Relaxed crystal structures

Bi2Sc3Hf4N6 (P-3m1), relaxed in r2SCAN:
{"group": "P-3m1", "cell": {"a": 3.238, "c": 24.455}, "sites": [["Sc", "1a", 0, 0, 0], ["N", "2d", "1/3", "2/3", 0.0544], ["Hf", "2d", "1/3", "2/3", 0.8944], ["N", "2c", 0, 0, 0.1564], ["Sc", "2d", "1/3", "2/3", 0.2123], ["N", "2d", "1/3", "2/3", 0.7354], ["Hf", "2c", 0, 0, 0.3141], ["Bi", "2d", "1/3", "2/3", 0.4166]]}

Pb2ScHf6N6 (P-3m1), relaxed in r2SCAN:
{"group": "P-3m1", "cell": {"a": 3.223, "c": 24.62}, "sites": [["Sc", "1a", 0, 0, 0], ["N", "2d", "1/3", "2/3", 0.0541], ["Hf", "2d", "1/3", "2/3", 0.896], ["N", "2c", 0, 0, 0.158], ["Hf", "2d", "1/3", "2/3", 0.2122], ["N", "2d", "1/3", "2/3", 0.7371], ["Hf", "2c", 0, 0, 0.315], ["Pb", "2d", "1/3", "2/3", 0.4229]]}

Pb2ScHf6N6 (R-3m), relaxed in r2SCAN:
{"group": "R-3m", "cell": {"a": 3.224, "c": 74.333}, "sites": [["Sc", "3a", 0, 0, 0], ["N", "6c", 0, 0, 0.3512], ["Hf", "6c", 0, 0, 0.2989], ["N", "6c", 0, 0, 0.0523], ["Hf", "6c", 0, 0, 0.4036], ["N", "6c", 0, 0, 0.2463], ["Hf", "6c", 0, 0, 0.1042], ["Pb", "6c", 0, 0, 0.4734]]}

ScHf6Sn2N6 (R-3m), relaxed in r2SCAN:
{"group": "R-3m", "cell": {"a": 3.209, "c": 69.982}, "sites": [["Sc", "3a", 0, 0, 0], ["N", "6c", 0, 0, 0.3522], ["Hf", "6c", 0, 0, 0.2964], ["N", "6c", 0, 0, 0.0559], ["Hf", "6c", 0, 0, 0.4082], ["N", "6c", 0, 0, 0.2407], ["Hf", "6c", 0, 0, 0.1116], ["Sn", "6c", 0, 0, 0.479]]}

ScHf6Sn2N6 (P-3m1), relaxed in r2SCAN:
{"group": "P-3m1", "cell": {"a": 3.192, "c": 23.535}, "sites": [["Sc", "1a", 0, 0, 0], ["N", "2d", "1/3", "2/3", 0.0551], ["Hf", "2d", "1/3", "2/3", 0.8883], ["N", "2d", "1/3", "2/3", 0.1722], ["Hf", "2c", 0, 0, 0.2236], ["N", "2d", "1/3", "2/3", 0.7211], ["Hf", "2d", "1/3", "2/3", 0.3366], ["Sn", "2c", 0, 0, 0.4373]]}

ScZr6Sn2N6 (R-3m), relaxed in r2SCAN:
{"group": "R-3m", "cell": {"a": 3.247, "c": 70.304}, "sites": [["Sc", "3a", 0, 0, 0], ["N", "6c", 0, 0, 0.3518], ["Zr", "6c", 0, 0, 0.2963], ["N", "6c", 0, 0, 0.0561], ["Zr", "6c", 0, 0, 0.4085], ["N", "6c", 0, 0, 0.2401], ["Zr", "6c", 0, 0, 0.1122], ["Sn", "6c", 0, 0, 0.4794]]}

Sc2Hf8Sn2N9 (R-3m), relaxed in r2SCAN:
{"group": "R-3m", "cell": {"a": 3.205, "c": 93.39}, "sites": [["N", "3a", 0, 0, 0], ["Hf", "6c", 0, 0, 0.3473], ["N", "6c", 0, 0, 0.3058], ["Sc", "6c", 0, 0, 0.0419], ["N", "6c", 0, 0, 0.3892], ["Hf", "6c", 0, 0, 0.264], ["N", "6c", 0, 0, 0.0837], ["Hf", "6c", 0, 0, 0.4311], ["N", "6c", 0, 0, 0.2222], ["Hf", "6c", 0, 0, 0.1254], ["Sn", "6c", 0, 0, 0.4842]]}

In2Ti10N9 (R-3m), relaxed in r2SCAN:
{"group": "R-3m", "cell": {"a": 3.017, "c": 88.111}, "sites": [["N", "3a", 0, 0, 0], ["Ti", "6c", 0, 0, 0.347], ["N", "6c", 0, 0, 0.3058], ["Ti", "6c", 0, 0, 0.0416], ["N", "6c", 0, 0, 0.3886], ["Ti", "6c", 0, 0, 0.2646], ["N", "6c", 0, 0, 0.0828], ["Ti", "6c", 0, 0, 0.4302], ["N", "6c", 0, 0, 0.2226], ["Ti", "6c", 0, 0, 0.1233], ["In", "6c", 0, 0, 0.4838]]}

Sc2Hf8Sn2N9 (P4/mmm), relaxed in r2SCAN:
{"group": "P4/mmm", "cell": {"a": 3.168, "c": 28.675}, "sites": [["Hf", "1a", 0, 0, 0], ["N", "1c", 0.5, 0.5, 0], ["Hf", "2h", 0.5, 0.5, 0.0805], ["N", "2g", 0, 0, 0.0794], ["Sc", "2g", 0, 0, 0.1585], ["N", "2h", 0.5, 0.5, 0.1573], ["Hf", "2h", 0.5, 0.5, 0.2355], ["N", "2g", 0, 0, 0.2385], ["Hf", "2g", 0, 0, 0.3177], ["N", "2h", 0.5, 0.5, 0.314], ["Sn", "2g", 0, 0, 0.4237], ["Hf", "1d", 0.5, 0.5, 0.5]]}

Sc2Hf8Sn2N9 (P4/mmm), relaxed in r2SCAN:
{"group": "P4/mmm", "cell": {"a": 3.164, "c": 29.291}, "sites": [["Hf", "1a", 0, 0, 0], ["N", "1c", 0.5, 0.5, 0], ["Hf", "2h", 0.5, 0.5, 0.0786], ["N", "2g", 0, 0, 0.078], ["Sc", "2g", 0, 0, 0.1554], ["N", "2h", 0.5, 0.5, 0.1538], ["Hf", "2h", 0.5, 0.5, 0.2305], ["N", "2g", 0, 0, 0.2342], ["Hf", "2g", 0, 0, 0.3097], ["N", "2h", 0.5, 0.5, 0.3065], ["Sn", "2h", 0.5, 0.5, 0.4227], ["Hf", "1b", 0, 0, 0.5]]}
